Relaxed crystal structures

Tm5Re2O12 (C2/m), relaxed in r2SCAN:
{"group": "C2/m", "cell": {"a": 12.181, "b": 5.564, "c": 7.383, "beta": 107.92}, "sites": [["Tm", "2a", 0, 0, 0], ["Tm", "4i", 0.3025, 0, 0.1406], ["Tm", "4i", 0.3144, 0, 0.6774], ["Re", "4h", 0, 0.2138, 0.5], ["O", "4i", 0.0026, 0, 0.2921], ["O", "4i", 0.4993, 0, 0.3199], ["O", "8j", 0.1535, 0.2522, 0.0725], ["O", "8j", 0.1667, 0.2542, 0.5868]]}

Tm2CuO4 (Cmce), relaxed in r2SCAN:
{"group": "Cmce", "cell": {"a": 11.532, "b": 5.402, "c": 5.397}, "sites": [["Tm", "8d", 0.345, 0, 0], ["Cu", "4a", 0, 0, 0], ["O", "8f", 0, 0.3055, 0.1953], ["O", "8e", 0.25, 0.2396, 0.25]]}

Tm2Tc2O7 (Fd-3m), relaxed in r2SCAN:
{"group": "Fd-3m", "origin": 2, "cell": {"a": 10.122}, "sites": [["Tm", "16d", 0.5, 0.5, 0.5], ["Tc", "16c", 0, 0, 0], ["O", "48f", 0.3395, 0.125, 0.125], ["O", "8b", 0.375, 0.375, 0.375]]}

SrReO3 (Pm-3m), relaxed in HSE06:
{"group": "Pm-3m", "cell": {"a": 3.972}, "sites": [["Sr", "1b", 0.5, 0.5, 0.5], ["Re", "1a", 0, 0, 0], ["O", "3d", 0.5, 0, 0]]}

BaReO3 (C2/m), no spin, relaxed in r2SCAN:
{"group": "C2/m", "cell": {"a": 13.169, "b": 6.038, "c": 4.424, "beta": 102.62}, "sites": [["Ba", "4i", 0.6583, 0, 0.7063], ["Re", "4i", 0.0624, 0, 0.2251], ["O", "4h", 0, 0.2015, 0.5], ["O", "8j", 0.1526, 0.2268, 0.1923]]}

Li2ReO3 (R-3c), relaxed in r2SCAN:
{"group": "R-3c", "cell": {"a": 4.964, "c": 14.822}, "sites": [["Li", "12c", 0, 0, 0.1755], ["Re", "6b", 0, 0, 0], ["O", "18e", 0.3516, 0, 0.25]]}
